Relaxed structures: KNaVF6

Biaxial strain was applied to KNaVF6 in the (001) plane. Positive strain is tensile. The atoms and the rest of the lattice relaxed, so that the only stress is the imposed one.

KNaVF6 (F-43m), -2% biaxial strain in the (001) plane, spin-polarized, relaxed in PBEsol (GPAW):
{"group": "I-4m2", "cell": {"a": 5.699, "c": 8.305}, "sites": [["F", "4f", 0, 0.5, 0.0261], ["F", "8h", 0.2285, 0.2715, 0.25], ["K", "2b", 0, 0, 0.5], ["Na", "2d", 0, 0.5, 0.75], ["V", "2c", 0, 0.5, 0.25]]}

KNaVF6 (F-43m), -1% biaxial strain in the (001) plane, spin-polarized, relaxed in PBEsol (GPAW):
{"group": "I-4m2", "cell": {"a": 5.757, "c": 8.264}, "sites": [["F", "4f", 0, 0.5, 0.0254], ["F", "8h", 0.2269, 0.2731, 0.25], ["K", "2b", 0, 0, 0.5], ["Na", "2d", 0, 0.5, 0.75], ["V", "2c", 0, 0.5, 0.25]]}

KNaVF6 (F-43m), +1% biaxial strain in the (001) plane, spin-polarized, relaxed in PBEsol (GPAW):
{"group": "I-4m2", "cell": {"a": 5.873, "c": 8.194}, "sites": [["F", "4f", 0, 0.5, 0.0241], ["F", "8h", 0.2236, 0.2764, 0.25], ["K", "2b", 0, 0, 0.5], ["Na", "2d", 0, 0.5, 0.75], ["V", "2c", 0, 0.5, 0.25]]}

KNaVF6 (F-43m), +2% biaxial strain in the (001) plane, spin-polarized, relaxed in PBEsol (GPAW):
{"group": "I-4m2", "cell": {"a": 5.932, "c": 8.162}, "sites": [["F", "4f", 0, 0.5, 0.0234], ["F", "8h", 0.2218, 0.2782, 0.25], ["K", "2b", 0, 0, 0.5], ["Na", "2d", 0, 0.5, 0.75], ["V", "2c", 0, 0.5, 0.25]]}

KNaVF6 (F-43m), +2% biaxial strain in the (001) plane, other dimensions held, spin-polarized, relaxed in PBEsol (GPAW):
{"group": "I-4m2", "cell": {"a": 5.932, "c": 8.224}, "sites": [["F", "4f", 0, 0.5, 0.0246], ["F", "8h", 0.2218, 0.2782, 0.25], ["K", "2b", 0, 0, 0.5], ["Na", "2d", 0, 0.5, 0.75], ["V", "2c", 0, 0.5, 0.25]]}
